Relaxed crystal structures

SrMgTl (Imm2), relaxed in r2SCAN:
{"group": "Imm2", "cell": {"a": 5.125, "b": 8.124, "c": 8.837}, "sites": [["Sr", "2a", 0, 0, 0], ["Sr", "2b", 0, 0.5, 0.0589], ["Mg", "4d", 0, 0.2081, 0.3637], ["Tl", "4d", 0, 0.2875, 0.6956]]}

SrIrPt (Imma), relaxed in r2SCAN:
{"group": "Imma", "cell": {"a": 5.525, "b": 5.369, "c": 7.844}, "sites": [["Sr", "4e", 0, 0.25, 0.1271], ["Ir", "4b", 0, 0, 0.5], ["Pt", "4d", 0.25, 0.25, 0.75]]}

SrIrBe (Imma), relaxed in r2SCAN:
{"group": "Imma", "cell": {"a": 5.287, "b": 5.624, "c": 7.15}, "sites": [["Sr", "4e", 0, 0.25, 0.13], ["Ir", "4b", 0, 0, 0.5], ["Be", "4d", 0.25, 0.25, 0.75]]}

SrPtAl (Pnma), relaxed in r2SCAN:
{"group": "Pnma", "cell": {"a": 7.492, "b": 4.26, "c": 8.535}, "sites": [["Sr", "4c", 0.0282, 0.25, 0.6789], ["Al", "4c", 0.1334, 0.25, 0.0525], ["Pt", "4c", 0.2951, 0.25, 0.3981]]}

CaPtAl (Pnma), no spin, relaxed in r2SCAN:
{"group": "Pnma", "cell": {"a": 7.143, "b": 4.277, "c": 7.815}, "sites": [["Ca", "4c", 0.0247, 0.25, 0.6754], ["Al", "4c", 0.1409, 0.25, 0.0626], ["Pt", "4c", 0.2866, 0.25, 0.3802]]}

SrIrGa (Imma), no spin, relaxed in r2SCAN:
{"group": "Imma", "cell": {"a": 5.526, "b": 5.808, "c": 7.389}, "sites": [["Sr", "4e", 0, 0.25, 0.1359], ["Ir", "4b", 0, 0, 0.5], ["Ga", "4d", 0.25, 0.25, 0.75]]}

SrPtBi (Pnma), relaxed in r2SCAN:
{"group": "Pnma", "cell": {"a": 7.861, "b": 4.815, "c": 8.262}, "sites": [["Sr", "4c", 0.0121, 0.25, 0.6946], ["Bi", "4c", 0.1795, 0.25, 0.0887], ["Pt", "4c", 0.3026, 0.25, 0.4128]]}
